Relaxed structures from a DFT study of gaseous SOCl; name: chlorooxosulfur

They can include metastable forms and fragments. An ion may have rearranged or come apart. Learned potentials proposed many of the starting structures.

The neutral form of SOCl (1 Cl, 1 O and 1 S atoms, doublet), relaxed in ωB97X-D3(BJ):
3
pbc="F F F"
S -0.609 0.255 -0.211
O -0.739 -1.082 0.363
Cl 1.349 0.827 -0.151

The cation of SOCl (1 Cl, 1 O and 1 S atoms, charge +1, singlet), relaxed in ωB97X-D3(BJ):
3
pbc="F F F"
S -0.558 0.203 -0.215
O -0.685 -1.06 0.4
Cl 1.242 0.858 -0.185

The anion of SOCl (1 Cl, 1 O and 1 S atoms, charge -1, triplet), relaxed in ωB97X-D3(BJ):
3
pbc="F F F"
S -0.376 -0.26 0.055
O -1.616 -1.083 0.243
Cl 1.992 1.342 -0.298
